Relaxed point defects in ThHfNb2C4 (P2/m)

Each is one defect in a periodic cell, named by the atoms that it adds and removes. Nearby atoms may have rearranged, and its site needn't be the most stable one. Unless it was free, the lattice is the bulk crystal's, which may come from another functional.

One C vacancy (C31Hf8Nb16Th8), relaxed in r2SCAN:
63
Lattice="-3.8838 6.6183 -5.5597 -7.7322 -6.6183 5.5348 -7.6969 -13.2365 22.189" pbc="T T T"
C -3.806 3.331 -1.479
Hf -8.645 1.655 -0.282
Hf -2.933 1.655 -0.102
C -7.875 0.038 1.442
C -10.546 -1.656 1.527
C -4.74 -1.652 1.541
Nb -3.856 -3.278 2.755
Nb -12.396 -1.654 2.821
Nb -6.572 -1.659 2.849
Nb -9.605 -0.199 2.839
Nb -3.88 -0.008 2.768
C -8.757 -1.682 4.034
C -2.981 -1.658 3.985
C -5.712 -3.276 4.066
C -5.731 -0.037 4.067
Th -7.717 -6.572 5.546
Th -7.717 -3.355 5.546
C -9.742 -6.587 7.006
C -12.499 -4.964 7.043
C -9.742 -3.34 7.006
C -3.991 -3.347 7.001
Nb -3.166 -4.964 8.22
Nb -8.989 -4.964 8.277
C -10.736 -4.964 9.527
C -4.933 -4.964 9.498
C -7.635 -6.637 9.57
C -7.635 -3.291 9.57
Hf -12.558 -4.964 10.942
Hf -6.763 -4.964 10.882
Th -9.659 -9.916 11.09
Th -9.649 -6.632 11.084
Hf -12.554 -8.27 11.199
Hf -6.74 -8.286 11.238
C -14.395 -8.271 12.621
C -8.588 -8.275 12.636
C -11.658 -6.575 12.551
Nb -7.704 -6.65 13.85
Nb -7.729 -9.919 13.863
Nb -13.453 -9.729 13.933
Nb -16.244 -8.273 13.916
Nb -10.42 -8.268 13.944
C -6.829 -8.269 15.08
C -12.605 -8.246 15.128
C -9.58 -9.89 15.162
C -9.561 -6.652 15.16
Th -11.567 -13.229 16.659
Th -11.567 -9.935 16.659
C -13.594 -13.204 18.094
C -13.594 -9.96 18.094
C -7.774 -9.971 18.111
C -16.38 -11.582 18.153
C -10.515 -11.582 18.179
Nb -12.752 -11.582 19.339
Nb -6.886 -11.582 19.323
Nb -9.644 -13.169 19.412
Nb -9.644 -9.995 19.412
C -14.561 -11.582 20.595
C -11.503 -13.258 20.71
C -8.755 -11.582 20.663
Th -13.498 -16.532 22.178
Th -13.507 -13.248 22.184
Hf -16.402 -14.894 22.293
Hf -10.588 -14.877 22.333
